Relaxed surfaces of Co4Ga3Sn (R-3m)

Miller indices refer to the conventional cell with roughly a = 4.2 Å, c = 20.7 Å. A slab's termination, or an adsorbate's site, needn't be the most stable one. Unless it was free, the lattice is the bulk crystal's, which may come from another functional.

A (11-20) slab with H2O added as an adsorbate (Co40Ga30H2OSn10, net moment 0.3 μB), relaxed in r2SCAN with the first 48 atoms held:
83
Lattice="7.1342 0 0 -2.3781 13.7156 0 0 0 22.5178" pbc="T T F"
Sn 4.756 3.429 5.584
Sn 0 10.287 5.584
Ga 2.371 1.69 5.816
Ga 0.007 5.168 5.816
Ga 4.749 8.548 5.816
Ga 2.385 12.026 5.816
Ga 0 0 5.893
Co 0.019 2.531 5.886
Co 2.359 4.327 5.886
Ga 2.378 6.858 5.893
Co 2.397 9.388 5.886
Co 4.737 11.185 5.886
Co 4.754 0.762 5.956
Co 4.758 6.096 5.956
Co -0.002 7.62 5.956
Co 0.002 12.954 5.956
Ga 5.94 1.689 7.91
Co 3.582 2.507 7.946
Co 5.93 4.35 7.946
Ga 3.572 5.169 7.91
Ga 1.184 8.547 7.91
Co -1.174 9.365 7.946
Co 1.174 11.208 7.946
Ga -1.184 12.027 7.91
Ga 3.567 0 7.971
Co 1.18 0.802 8.015
Sn 1.189 3.429 7.955
Co 1.198 6.056 8.015
Ga -1.189 6.858 7.971
Co 3.558 7.66 8.015
Sn 3.567 10.287 7.955
Co 3.576 12.914 8.015
Ga 0 0 10.009
Co 4.756 0.819 10.009
Ga 2.402 1.654 10.009
Co -0.011 2.44 10.009
Sn 4.756 3.429 10.009
Co 2.389 4.418 10.009
Ga -0.024 5.204 10.009
Co 4.756 6.039 10.009
Ga 2.378 6.858 10.009
Co 0 7.677 10.009
Ga 4.78 8.512 10.009
Co 2.367 9.297 10.009
Sn 0 10.287 10.009
Co 4.767 11.276 10.009
Ga 2.354 12.062 10.009
Co 0 12.896 10.009
Ga 3.572 0.001 12.041
Co 1.182 0.799 12.017
Co 3.583 2.509 12.05
Co 1.193 6.055 12.001
Ga -1.187 6.861 12.046
Co 3.56 7.662 12.002
Co 3.573 12.919 11.998
Ga 5.945 1.698 12.134
Sn 1.179 3.422 12.089
Co 5.931 4.343 12.074
Ga 3.571 5.173 12.099
Ga 1.182 8.546 12.105
Co -1.175 9.37 12.069
Sn 3.565 10.288 12.061
Co 1.172 11.213 12.07
Ga -1.186 12.021 12.106
Co 4.756 0.761 14.062
Co 2.354 4.36 14.122
Co 4.76 6.09 14.055
Ga 2.38 6.87 14.122
Co -0.004 7.648 14.063
Co 2.398 9.39 14.132
Co 4.732 11.174 14.141
Co 0.002 12.944 14.059
Ga 4.748 13.686 14.098
Ga 2.412 1.675 14.15
Ga 0.008 5.209 14.194
Ga 4.748 8.543 14.2
Ga 2.383 12.023 14.202
Co 0.054 2.548 14.292
Sn 4.734 3.429 14.405
Sn 0.001 10.293 14.435
O 0.191 2.394 16.461
H -0.052 1.495 16.714
H 1.119 2.5 16.702

A (11-20) slab with NH3 added as an adsorbate (Co40Ga30H3NSn10, net moment 0.2 μB), relaxed in r2SCAN with the first 48 atoms held:
84
Lattice="7.1342 0 0 -2.3781 13.7156 0 0 0 22.5178" pbc="T T F"
Sn 4.756 3.429 5.584
Sn 0 10.287 5.584
Ga 2.371 1.69 5.816
Ga 0.007 5.168 5.816
Ga 4.749 8.548 5.816
Ga 2.385 12.026 5.816
Ga 0 0 5.893
Co 0.019 2.531 5.886
Co 2.359 4.327 5.886
Ga 2.378 6.858 5.893
Co 2.397 9.388 5.886
Co 4.737 11.185 5.886
Co 4.754 0.762 5.956
Co 4.758 6.096 5.956
Co -0.002 7.62 5.956
Co 0.002 12.954 5.956
Ga 5.94 1.689 7.91
Co 3.582 2.507 7.946
Co 5.93 4.35 7.946
Ga 3.572 5.169 7.91
Ga 1.184 8.547 7.91
Co -1.174 9.365 7.946
Co 1.174 11.208 7.946
Ga -1.184 12.027 7.91
Ga 3.567 0 7.971
Co 1.18 0.802 8.015
Sn 1.189 3.429 7.955
Co 1.198 6.056 8.015
Ga -1.189 6.858 7.971
Co 3.558 7.66 8.015
Sn 3.567 10.287 7.955
Co 3.576 12.914 8.015
Ga 0 0 10.009
Co 4.756 0.819 10.009
Ga 2.402 1.654 10.009
Co -0.011 2.44 10.009
Sn 4.756 3.429 10.009
Co 2.389 4.418 10.009
Ga -0.024 5.204 10.009
Co 4.756 6.039 10.009
Ga 2.378 6.858 10.009
Co 0 7.677 10.009
Ga 4.78 8.512 10.009
Co 2.367 9.297 10.009
Sn 0 10.287 10.009
Co 4.767 11.276 10.009
Ga 2.354 12.062 10.009
Co 0 12.896 10.009
Ga 3.573 -0.001 12.035
Co 1.182 0.796 12.022
Co 3.583 2.51 12.047
Co 1.194 6.054 11.999
Ga -1.186 6.863 12.046
Co 3.56 7.664 12.002
Co 3.574 12.917 11.997
Ga 5.949 1.697 12.139
Sn 1.176 3.418 12.099
Co 5.93 4.346 12.079
Ga 3.571 5.177 12.095
Ga 1.18 8.544 12.106
Co -1.175 9.37 12.069
Sn 3.564 10.289 12.06
Co 1.17 11.211 12.075
Ga -1.19 12.018 12.104
Co 4.747 0.755 14.045
Ga 2.418 1.664 14.142
Co 2.359 4.38 14.117
Co 4.761 6.092 14.058
Ga 2.379 6.876 14.124
Co -0.006 7.651 14.066
Co 2.397 9.389 14.127
Co 4.73 11.175 14.138
Co 0.003 12.939 14.055
Ga 4.748 13.68 14.105
Ga 0.011 5.211 14.188
Ga 4.747 8.546 14.2
Ga 2.385 12.021 14.21
Co 0.074 2.523 14.325
Sn 4.739 3.423 14.385
Sn 0.001 10.294 14.436
N 0.226 2.323 16.411
H 0.969 1.692 16.695
H 6.493 1.97 16.803
H 0.415 3.227 16.83
